Relaxed surfaces of BeMg3Ga8Te16 (P-4)

Miller indices refer to the conventional cell with roughly a = 8.7 Å, c = 11.8 Å. A slab's termination, or an adsorbate's site, needn't be the most stable one. Unless it was free, the lattice is the bulk crystal's, which may come from another functional.

A (111) slab (2 Be, 16 Ga, 6 Mg and 32 Te atoms), relaxed in r2SCAN with the first 24 atoms held:
56
Lattice="12.2065 0 0 6.1033 13.379 0 0 0 24.0202" pbc="T T F"
Te 10.772 3.287 10.04
Te 4.749 3.258 10.067
Te 7.632 9.749 10.053
Te 13.868 9.966 10.059
Mg 3.052 1.137 10.67
Mg 9.155 1.105 10.654
Be 6.103 7.811 10.662
Mg 12.207 7.811 10.662
Te 13.726 5.591 11.391
Te 7.529 5.826 11.362
Te 10.696 12.3 11.352
Te 16.763 12.275 11.429
Te 4.575 8.447 12.591
Te 1.354 1.885 12.745
Te 7.538 1.88 12.783
Te 10.545 8.579 12.764
Ga 3.052 6.385 13.361
Ga 9.155 6.452 13.395
Ga 6.103 13.108 13.378
Ga 12.207 13.108 13.378
Te 7.65 11.04 13.839
Te 4.584 4.322 13.866
Te 13.717 10.991 13.905
Te 10.78 4.436 14.073
Te 7.752 4.583 7.137
Te 13.93 4.595 7.207
Te 10.678 11.264 7.21
Te 16.896 11.261 7.182
Te 1.564 0.432 8.331
Te 7.698 0.443 8.259
Ga 6.525 2.737 8.342
Te 10.752 7.114 8.294
Ga 12.659 2.766 8.423
Ga 9.517 9.359 8.402
Ga 15.759 9.417 8.467
Te 4.833 7.165 8.596
Ga 12.206 11.924 9.229
Ga 3.11 5.26 9.328
Ga 9.086 5.281 9.279
Ga 6.087 11.87 9.314
Ga 2.938 2.437 14.816
Ga 6.062 9.052 14.761
Ga 9.166 2.396 14.927
Ga 12.131 9.027 14.878
Te 4.665 0.509 15.482
Te 10.883 0.464 15.526
Be 12.645 4.902 15.506
Te 13.798 7.024 15.457
Te 7.788 7.179 15.499
Mg 6.494 4.756 15.809
Mg 9.544 11.428 15.803
Mg 15.629 11.464 15.813
Te 1.529 3.264 16.776
Te 4.782 9.457 16.917
Te 7.89 2.857 17.068
Te 10.984 9.573 17.072

A (111) slab (4 Be, 32 Ga, 12 Mg and 64 Te atoms), relaxed in r2SCAN with the first 40 atoms held:
112
Lattice="14.7053 0 0 4.573 22.2111 0 0 0 25.1824" pbc="T T F"
Mg 7.106 3.242 10.662
Mg 14.444 3.235 10.654
Be 4.573 8.794 10.662
Mg 11.94 8.801 10.67
Mg 9.378 14.341 10.654
Mg 16.745 14.347 10.662
Mg 6.874 19.907 10.67
Be 14.212 19.9 10.662
Te 5.717 0.938 11.391
Te 13.059 0.949 11.429
Te 10.564 6.479 11.352
Te 3.359 6.673 11.362
Te 15.356 12.043 11.391
Te 7.993 12.055 11.429
Te 5.498 17.585 11.352
Te 12.998 17.779 11.362
Te 4.518 10.449 12.591
Te 14.157 21.555 12.591
Te 11.916 10.656 12.745
Te 6.85 21.761 12.745
Te 14.478 5.028 12.783
Te 7.116 5.072 12.764
Te 9.412 16.134 12.783
Te 16.755 16.178 12.764
Ga 11.926 5.44 13.378
Ga 4.603 5.454 13.395
Ga 9.393 10.993 13.378
Ga 16.715 10.979 13.361
Ga 6.86 16.546 13.378
Ga 14.243 16.56 13.395
Ga 11.649 22.085 13.361
Ga 19.032 22.099 13.378
Te 8.153 8.727 13.839
Te 17.792 19.833 13.839
Te 10.627 3.188 13.905
Te 15.474 8.729 13.866
Te 5.561 14.293 13.905
Te 10.408 19.835 13.866
Te 3.444 3.139 14.073
Te 13.083 14.244 14.073
Te 12.197 0.46 7.188
Te 2.224 5.961 7.164
Te 14.535 11.513 7.237
Te 7.16 11.617 7.213
Te 11.95 17.132 7.16
Te 4.886 0.401 7.253
Te 4.536 17.325 7.267
Te 12.977 4.507 8.204
Te 6.065 4.448 8.333
Te 8.2 15.457 8.271
Te 15.55 15.487 8.306
Ga 14.744 6.392 8.396
Te 10.727 9.958 8.355
Ga 9.784 17.491 8.415
Te 5.668 21.084 8.36
Ga 10.059 0.725 8.503
Ga 5.013 11.841 8.514
Ga 12.388 11.953 8.52
Ga 17.048 17.564 8.528
Ga 2.748 0.871 8.557
Te 3.497 9.727 8.597
Te 13.126 20.823 8.597
Ga 8.06 6.169 8.793
Ga 10.501 5.103 9.16
Ga 3.634 5.163 9.223
Ga 5.799 16.111 9.201
Ga 8.295 10.531 9.315
Ga 15.748 10.496 9.327
Ga 13.175 16.189 9.265
Ga 10.68 21.601 9.324
Ga 17.931 21.657 9.299
Te 7.053 8.288 10.02
Te 9.769 2.697 10.089
Te 2.466 2.858 10.12
Te 4.704 13.828 10.067
Te 14.618 8.212 10.165
Te 12.095 13.886 10.167
Te 9.547 19.316 10.156
Te 16.633 19.452 10.188
Ga 5.69 9.34 14.758
Ga 10.611 14.758 14.764
Ga 15.331 20.473 14.765
Ga 8.009 20.569 14.827
Ga 0.919 3.764 14.927
Ga 8.185 3.824 14.88
Ga 13.098 9.513 14.869
Ga 3.081 14.872 14.907
Te 14.577 1.398 15.522
Te 7.048 1.471 15.455
Be 4.641 1.646 15.508
Te 4.696 6.994 15.497
Te 12.045 7.094 15.456
Te 9.476 12.514 15.535
Te 16.509 12.638 15.466
Te 14.455 18.099 15.521
Te 7.023 18.168 15.497
Mg 11.751 18.313 15.748
Mg 11.853 1.665 15.824
Mg 1.955 7.179 15.808
Mg 9.308 7.178 15.807
Mg 6.732 12.721 15.799
Mg 4.249 18.263 15.799
Be 13.975 13.229 16.102
Te 13.112 11.109 16.847
Te 8.177 22.184 16.787
Te 5.483 10.665 16.918
Te 15.159 21.805 16.92
Te 8.208 5.092 17.072
Te 15.516 5.115 17.066
Te 10.972 15.992 17.124
Te 17.887 16.193 17.083
Te 13.473 14.956 17.828

A (100) slab (2 Be, 16 Ga, 6 Mg and 32 Te atoms), relaxed in r2SCAN with the first 28 atoms held:
56
Lattice="8.6313 0 0 0 11.9058 0 0 0 29.6005" pbc="T T F"
Te 0.136 7.583 11.445
Te 8.559 1.447 11.483
Te 4.416 1.643 11.46
Ga 2.124 2.937 11.496
Ga 6.529 8.969 11.517
Te 4.262 7.596 11.627
Te 2.067 10.263 13.609
Mg 4.316 0 13.709
Te 6.398 4.31 13.656
Mg 0 5.971 13.709
Ga 4.316 5.953 13.709
Ga 0 11.868 13.709
Te 2.233 4.31 13.763
Te 6.565 10.263 13.809
Te 4.369 7.596 15.791
Te 0.072 1.447 15.935
Ga 6.507 2.937 15.922
Ga 2.102 8.969 15.901
Te 4.216 1.643 15.958
Te 8.495 7.583 15.973
Te 2.051 4.323 17.889
Be 0 0 18.025
Ga 4.316 0.038 18.025
Mg 4.316 5.935 18.025
Ga 0 5.953 18.025
Te 6.542 10.459 17.952
Te 2.089 10.459 18.097
Te 6.58 4.323 18.161
Te 4.377 7.753 7.028
Te 4.328 1.507 7.205
Te 8.569 7.466 7.198
Te 0.141 1.252 7.433
Ga 2.158 8.574 7.792
Ga 6.606 2.422 7.903
Mg 4.291 6.08 9.191
Ga 4.331 0.036 9.332
Te 2.076 4.344 9.267
Ga 0.02 5.982 9.312
Te 6.564 10.433 9.346
Be 0.015 11.875 9.447
Te 6.53 4.447 9.544
Te 2.107 10.477 9.594
Te 8.495 1.409 20.076
Te 4.41 1.641 20.142
Ga 2.087 2.883 20.091
Ga 6.462 8.93 20.126
Te 0.089 7.563 20.153
Te 4.15 7.584 20.335
Ga 4.36 5.47 21.846
Mg 8.306 5.488 21.873
Ga 0.162 11.461 21.86
Mg 4.141 11.513 21.935
Te 2.094 4.184 22.421
Te 6.572 10.209 22.486
Te 6.202 4.542 23.246
Te 1.996 10.683 23.336

A (112) slab (3 Be, 24 Ga, 9 Mg and 48 Te atoms), relaxed in r2SCAN with the first 28 atoms held:
84
Lattice="12.2065 0 0 0 17.0513 0 0 0 25.3008" pbc="T T F"
Te 4.584 16.668 11.421
Te 4.575 3.933 11.527
Ga 3.052 1.733 11.6
Te 4.556 7.932 11.645
Te 10.696 7.98 11.579
Mg 3.052 10.272 11.614
Mg 9.155 10.297 11.639
Ga 2.989 14.586 11.644
Ga 9.155 1.785 11.654
Te 10.545 4.003 11.733
Te 4.669 12.536 11.727
Te 10.852 12.5 11.743
Ga 9.218 14.564 11.665
Te 10.78 16.71 11.654
Te 7.65 5.993 13.536
Te 1.51 5.926 13.583
Ga 6.118 3.855 13.685
Te 7.623 14.29 13.741
Te 1.529 1.606 13.797
Ga 12.191 3.765 13.773
Ga 0 8.1 13.757
Ga 6.103 8.1 13.757
Te 7.458 10.346 13.844
Te 1.426 14.522 13.789
Be 0 16.626 13.757
Mg 6.103 16.626 13.757
Te 7.764 1.81 13.873
Te 1.435 10.329 13.879
Te 4.242 17.008 6.342
Te 10.218 17.01 6.438
Te 10.557 3.998 7.119
Te 10.97 12.527 7.102
Te 4.938 12.614 7.125
Te 4.664 8.266 7.304
Te 10.569 8.258 7.365
Te 4.848 3.959 7.483
Ga 9.285 1.803 7.749
Mg 9.499 14.674 7.704
Mg 3.444 14.754 7.727
Ga 3.43 1.769 7.769
Ga 9.408 6.133 8.048
Ga 3.531 6.164 8.056
Te 1.584 10.39 9.205
Te 7.659 10.361 9.265
Ga 12.177 8.373 9.424
Ga 12.097 12.448 9.371
Ga 6.012 12.472 9.411
Te 1.493 1.571 9.458
Mg 12.185 3.901 9.456
Ga 6.065 8.309 9.51
Te 7.459 1.785 9.587
Be 6.167 3.908 9.608
Te 1.549 6.169 9.633
Te 1.37 14.685 9.587
Te 7.518 5.988 9.739
Te 7.544 14.705 9.656
Te 10.695 12.258 15.561
Te 4.62 12.346 15.705
Te 10.644 16.682 15.714
Te 4.568 3.566 15.783
Ga 9.254 14.386 15.784
Te 10.686 3.532 15.903
Ga 3.088 14.456 15.874
Mg 9.079 5.947 16.001
Mg 2.971 5.972 16.02
Te 4.779 8.11 16.036
Te 10.784 8.17 16.031
Ga 3.043 10.093 16.037
Ga 9.027 10.171 15.959
Te 4.336 16.783 15.963
Be 6.462 12.333 17.242
Ga 6.523 3.689 17.501
Mg 0.396 12.06 17.508
Ga 0.276 16.607 17.523
Ga 6.412 16.573 17.453
Ga 0.416 3.707 17.622
Te 7.651 14.349 17.968
Te 7.633 10.504 18.087
Te 1.647 14.503 18.142
Te 7.658 5.715 18.336
Te 1.925 10.058 18.321
Te 1.605 5.726 18.382
Te 7.442 1.525 18.558
Te 1.104 1.529 18.823

A (110) slab (2 Be, 16 Ga, 6 Mg and 32 Te atoms), relaxed in r2SCAN with the first 20 atoms held:
56
Lattice="11.9058 0 0 0 12.2065 0 0 0 26.8333" pbc="T T F"
Ga 2.937 6.088 11.81
Ga 2.937 0.015 11.936
Ga 0.038 3.052 11.873
Mg 5.935 3.052 11.873
Mg 5.971 9.155 11.873
Ga 11.868 9.155 11.873
Te 10.263 7.623 13.263
Te 10.459 1.426 13.396
Te 1.643 4.442 13.405
Te 7.596 4.669 13.414
Te 7.583 10.852 13.378
Te 4.31 7.613 13.49
Te 1.447 10.678 13.498
Te 4.323 1.547 13.57
Be 0 0 14.924
Ga 5.953 0 14.924
Ga 8.969 2.989 14.94
Mg 0 6.103 14.924
Ga 5.953 6.103 14.924
Ga 8.969 9.218 14.909
Te 10.537 1.756 6.877
Te 7.332 4.506 7.135
Te 7.446 10.438 7.292
Te 10.672 7.447 7.392
Ga 9.1 3.112 8.447
Ga 9.071 8.934 8.69
Mg 11.391 0.361 8.976
Ga 6.391 5.711 9.122
Ga 6.555 11.805 9.223
Be 11.479 6.419 9.321
Te 4.277 4.566 10.092
Te 4.347 10.756 10.18
Te 1.61 1.613 10.305
Te 7.735 1.573 10.318
Te 1.463 7.65 10.265
Te 10.376 4.576 10.385
Te 7.627 7.474 10.448
Te 10.205 10.582 10.466
Te 1.542 1.362 16.305
Te 4.286 10.714 16.309
Te 4.282 4.679 16.36
Te 10.44 10.841 16.426
Te 7.57 1.387 16.505
Te 1.687 7.639 16.496
Te 7.592 7.567 16.468
Te 10.271 4.53 16.662
Ga 0.467 3.307 17.543
Ga 0.505 9.582 17.599
Mg 5.493 2.698 17.813
Mg 5.486 8.79 17.856
Ga 3.029 12.194 18.184
Ga 3.064 6.123 18.304
Te 1.482 4.456 19.537
Te 1.41 10.733 19.621
Te 4.512 1.242 19.804
Te 4.561 7.366 19.912
